Relaxed surfaces of GeS (P63mc)

Miller indices refer to the conventional cell with roughly a = 3.5 Å, c = 10.1 Å. A slab's termination, or an adsorbate's site, needn't be the most stable one. Unless it was free, the lattice is the bulk crystal's, which may come from another functional.

A (0001) slab (2 Ge and 2 S atoms), relaxed in r2SCAN with the first 2 atoms held:
4
Lattice="3.4609 0 0 -1.7305 2.9973 0 0 0 20.8684" pbc="T T F"
Ge 1.73 0.999 8.293
S 1.73 0.999 12.575
S 0 1.998 6.954
Ge 0 1.998 13.914
